Relaxed structures: Pmc21 ScAlN2(110) [wurtzite (10-10)] on P21/m Zn3Mo2O9(001)

3 cells of ScAlN2(110) on 2 of Zn3Mo2O9(001), with [1-10] along [010]; the film is strained by +4.5% and +4.3% in the plane and −5.2% along its normal. The learned potential PET-MAD placed the film on the substrate, for up to three pairs of terminations. DFT then relaxed up to 6 Å on each side of the interface, with the rest of the substrate held and the rest of the film rigid, and the same atoms of each slab alone.

The interface (Al42Mo24N84O108Sc42Zn36), relaxed in r2SCAN+rVV10:
336
Lattice="7.0909 0 0 0 15.4428 0 0 0 56" pbc="T T F"
O 1.774 5.267 7.229
O 1.774 12.989 7.229
O 5.31 1.805 7.291
O 5.31 9.526 7.291
O 5.32 4.227 8.733
O 5.32 11.948 8.733
Mo 5.317 2.444 8.848
Mo 5.317 10.166 8.848
Mo 1.773 5.644 8.868
Mo 1.773 13.365 8.868
O 0.24 6.542 9.274
O 3.308 6.542 9.275
O 0.24 14.264 9.274
O 3.308 14.263 9.275
Zn 5.317 5.953 9.444
Zn 5.317 13.674 9.444
O 3.802 1.856 9.671
O 6.835 1.854 9.665
O 3.802 9.577 9.671
O 6.835 9.576 9.665
O 1.773 4.128 9.805
O 1.773 11.849 9.805
Zn 1.772 2.271 9.909
Zn 1.772 9.992 9.909
Zn 3.556 0.105 10.976
Zn 7.076 0.112 10.974
O 5.318 7.033 11.039
Zn 3.556 7.827 10.976
Zn 7.076 7.834 10.974
O 5.318 14.755 11.039
O 1.774 0.823 11.168
O 1.774 8.544 11.168
O 5.316 3.938 12.237
O 5.316 11.659 12.237
O 0.345 6.164 12.544
O 3.201 6.163 12.543
O 0.345 13.886 12.544
O 3.201 13.884 12.543
Zn 5.317 5.869 12.604
Zn 5.317 13.59 12.604
O 3.889 1.473 12.729
O 6.748 1.477 12.724
O 3.889 9.194 12.729
O 6.748 9.199 12.724
Zn 1.773 1.754 12.869
Zn 1.773 9.476 12.869
O 1.773 3.695 13.002
O 1.773 11.416 13.002
Mo 5.318 2.427 13.159
Mo 5.318 10.148 13.159
Mo 1.773 5.428 13.296
Mo 1.773 13.15 13.296
O 5.318 5.999 14.529
O 5.318 13.72 14.529
O 1.773 1.165 14.686
O 1.773 8.886 14.686
O 5.318 2.796 14.877
O 5.318 10.517 14.877
O 1.773 5.683 15.033
O 1.773 13.404 15.033
Mo 5.318 6.253 16.267
Mo 5.318 13.975 16.267
Mo 1.773 1.534 16.404
Mo 1.773 9.255 16.404
O 5.318 0.266 16.561
O 5.318 7.987 16.561
Zn 5.318 2.194 16.734
Zn 5.318 9.915 16.734
O 0.34 2.492 16.844
O 3.205 2.492 16.844
O 0.34 10.214 16.844
O 3.205 10.214 16.844
O 3.886 5.502 17.009
O 6.75 5.502 17.009
Zn 1.773 5.821 16.969
O 3.886 13.223 17.009
O 6.75 13.223 17.009
Zn 1.773 13.543 16.969
O 1.773 0.023 17.312
O 1.773 7.744 17.312
O 5.318 3.13 18.444
O 5.318 10.852 18.444
Zn 0 3.894 18.491
Zn 3.545 3.894 18.491
O 1.773 4.658 18.537
Zn 0 11.615 18.491
Zn 3.545 11.615 18.491
O 1.773 12.379 18.537
O 5.318 0.044 19.669
O 5.318 7.765 19.669
Zn 5.318 1.967 20.012
O 0.341 2.286 19.972
O 3.205 2.286 19.972
Zn 5.318 9.688 20.012
O 0.341 10.008 19.972
O 3.205 10.008 19.972
O 3.886 5.296 20.137
O 6.751 5.296 20.137
O 3.886 13.017 20.137
O 6.751 13.017 20.137
Zn 1.773 5.594 20.247
Zn 1.773 13.316 20.247
O 1.773 7.522 20.42
O 1.773 15.243 20.42
Mo 5.318 6.254 20.577
Mo 5.318 13.976 20.577
Mo 1.773 1.534 20.714
Mo 1.773 9.256 20.714
O 5.318 2.105 21.948
O 5.318 9.826 21.948
O 1.773 4.992 22.104
O 1.773 12.713 22.104
O 5.318 6.623 22.295
O 5.318 14.345 22.295
O 1.773 1.789 22.452
O 1.773 9.51 22.452
Mo 5.318 2.359 23.685
Mo 5.318 10.081 23.685
Mo 1.773 5.361 23.822
Mo 1.773 13.082 23.822
O 5.25 4.083 24.04
O 5.397 11.809 24.033
Zn 5.284 6.053 24.157
O 3.158 6.397 24.22
O 6.731 9.211 24.303
Zn 5.289 13.759 24.282
O 0.345 14.055 24.331
O 3.923 1.553 24.409
O 6.801 1.669 24.426
Zn 1.879 1.898 24.431
O 0.306 6.195 24.393
O 3.873 9.36 24.414
Zn 1.743 9.59 24.354
O 3.215 13.969 24.428
O 1.973 3.813 24.607
O 1.678 11.52 24.56
Zn 7.074 0.147 25.771
O 5.274 6.994 25.867
Zn 3.54 7.892 25.946
Zn 7.003 7.921 25.96
O 1.744 8.634 26.018
O 5.312 14.882 25.971
O 1.721 0.874 26.167
Zn 3.386 15.301 26.207
O 6.719 9.811 26.962
O 5.097 12.285 26.998
O 1.363 4.032 27.087
O 1.963 11.953 27.086
O 3.165 6.299 27.207
O 3.886 9.572 27.303
Zn 5.217 5.764 27.368
O 0.132 6.617 27.547
Zn 1.763 10.011 27.463
Mo 5.283 10.634 27.584
Zn 1.76 2.219 27.82
Mo 1.605 5.619 27.753
Zn 5.352 14.083 27.828
O 3.708 2.255 27.881
O 3.071 14.173 28.007
O 6.979 2.235 28.443
O 0.227 13.674 28.431
Mo 1.833 12.934 28.563
O 5.275 4.469 28.724
O 5.253 0.315 28.872
Mo 5.229 2.292 28.874
O 1.707 10.895 29.236
O 5.546 10.794 29.302
O 1.797 5.414 29.447
Sc 5.321 5.347 30.613
N 2.072 13.159 30.56
N 5.099 2.431 30.672
N 1.982 2.801 30.752
N 2.057 8.088 30.777
Al 1.873 9.909 30.772
Sc 5.317 15.075 30.777
Sc 5.289 9.671 30.942
Al 1.864 4.607 31.021
N 5.29 7.539 30.982
N 5.252 13.104 31.14
Al 1.849 14.942 31.074
Sc 0.181 2.271 31.424
Sc 0.058 12.402 31.418
Sc 0.3 7.404 31.53
N 0.193 0.101 31.576
N 3.426 0.225 31.585
N 0.127 5.148 31.611
N 3.477 5.357 31.603
Al 3.474 7.295 31.65
N 0.116 10.26 31.632
N 3.48 10.557 31.586
Al 3.593 12.437 31.646
Al 3.395 2.107 31.661
N 0.214 2.774 33.442
N 0.262 13.076 33.402
Al 0.114 14.975 33.441
N 3.484 2.59 33.518
Al 0.083 4.688 33.459
N 0.252 7.933 33.527
Al 0.115 9.824 33.485
Sc 3.493 9.917 33.546
N 3.421 12.922 33.532
Sc 3.57 4.779 33.555
N 3.459 7.742 33.561
Sc 3.557 15.053 33.566
Sc 5.478 7.348 34.246
Sc 5.476 12.512 34.213
N 5.529 0.009 34.285
N 1.676 0.211 34.275
Al 1.754 2.12 34.345
Sc 5.484 2.189 34.278
N 5.516 5.165 34.318
N 1.674 5.336 34.278
N 5.494 10.323 34.284
N 1.659 10.523 34.303
Al 1.751 12.417 34.348
Al 1.772 7.252 34.375
N 1.695 2.589 36.222
N 5.536 2.774 36.238
Al 5.436 4.683 36.172
Sc 1.746 4.761 36.23
N 1.695 7.737 36.222
N 5.536 7.921 36.238
Al 5.436 9.83 36.172
Sc 1.746 9.909 36.23
N 1.695 12.885 36.222
N 5.536 13.069 36.238
Al 5.436 14.978 36.172
Sc 1.746 15.057 36.23
N 3.74 -0.001 37.034
N 6.995 0.216 37.019
Sc 3.692 2.184 37.026
N 3.74 5.146 37.034
N 6.995 5.364 37.019
Sc 3.692 7.332 37.026
N 3.74 10.294 37.034
N 6.995 10.511 37.019
Sc 3.692 12.479 37.026
Al 0.01 2.115 37.085
Al 0.01 7.263 37.085
Al 0.01 12.411 37.085
Al 3.736 4.683 38.918
Al 3.736 9.83 38.918
Al 3.736 14.978 38.918
N 7.086 2.589 38.968
N 3.836 2.774 38.984
Sc 0.047 4.761 38.976
N 7.086 7.737 38.968
N 3.836 7.921 38.984
Sc 0.047 9.909 38.976
N 7.086 12.885 38.968
N 3.836 13.069 38.984
Sc 0.047 15.057 38.976
N 2.041 -0.001 39.78
N 5.295 0.216 39.765
Al 5.401 2.115 39.831
Sc 1.992 2.184 39.772
N 2.041 5.146 39.78
N 5.295 5.364 39.765
Sc 1.992 7.332 39.772
Al 5.401 7.263 39.831
N 2.041 10.294 39.78
N 5.295 10.511 39.765
Al 5.401 12.411 39.831
Sc 1.992 12.479 39.772
N 5.386 2.589 41.714
N 2.136 2.774 41.73
Al 2.036 4.683 41.664
Sc 5.438 4.761 41.722
N 5.386 7.737 41.714
N 2.136 7.921 41.73
Al 2.036 9.83 41.664
Sc 5.438 9.909 41.722
N 5.386 12.885 41.714
N 2.136 13.069 41.73
Al 2.036 14.978 41.664
Sc 5.438 15.057 41.722
N 0.341 -0.001 42.526
N 3.595 0.216 42.511
Sc 0.292 2.184 42.518
N 0.341 5.146 42.526
N 3.595 5.364 42.511
Sc 0.292 7.332 42.518
N 0.341 10.294 42.526
N 3.595 10.511 42.511
Sc 0.292 12.479 42.518
Al 3.701 2.115 42.577
Al 3.701 7.263 42.577
Al 3.701 12.411 42.577
Al 0.282 4.7 44.388
Al 0.282 9.847 44.388
Al 0.282 14.995 44.388
N 3.629 2.594 44.466
N 0.374 2.788 44.482
Sc 3.677 4.787 44.503
N 3.629 7.742 44.466
N 0.374 7.936 44.482
Sc 3.677 9.935 44.503
N 3.629 12.889 44.466
N 0.374 13.084 44.482
Sc 3.677 15.083 44.503
N 5.692 0.036 45.19
N 1.806 0.225 45.25
Sc 5.597 2.193 45.194
N 5.692 5.184 45.19
N 1.806 5.373 45.25
Sc 5.597 7.341 45.194
N 5.692 10.331 45.19
N 1.806 10.52 45.25
Sc 5.597 12.488 45.194
Al 1.945 2.108 45.276
Al 1.945 7.255 45.276
Al 1.945 12.403 45.276
Al 5.625 4.756 47.125
Al 5.625 9.904 47.125
Al 5.625 15.052 47.125
N 1.896 2.598 47.182
N 5.68 2.831 47.208
Sc 1.886 4.79 47.241
N 1.896 7.745 47.182
N 5.68 7.978 47.208
Sc 1.886 9.938 47.241
N 1.896 12.893 47.182
N 5.68 13.126 47.208
Sc 1.886 15.085 47.241
N 3.896 0.167 47.684
Al 0.184 2.019 47.657
N 3.896 5.314 47.684
Al 0.184 7.167 47.657
N 3.896 10.462 47.684
Al 0.184 12.315 47.657
Sc 3.838 2.12 47.936
Sc 3.838 7.267 47.936
Sc 3.838 12.415 47.936
N 0.061 0.269 47.967
N 0.061 5.416 47.967
N 0.061 10.564 47.967
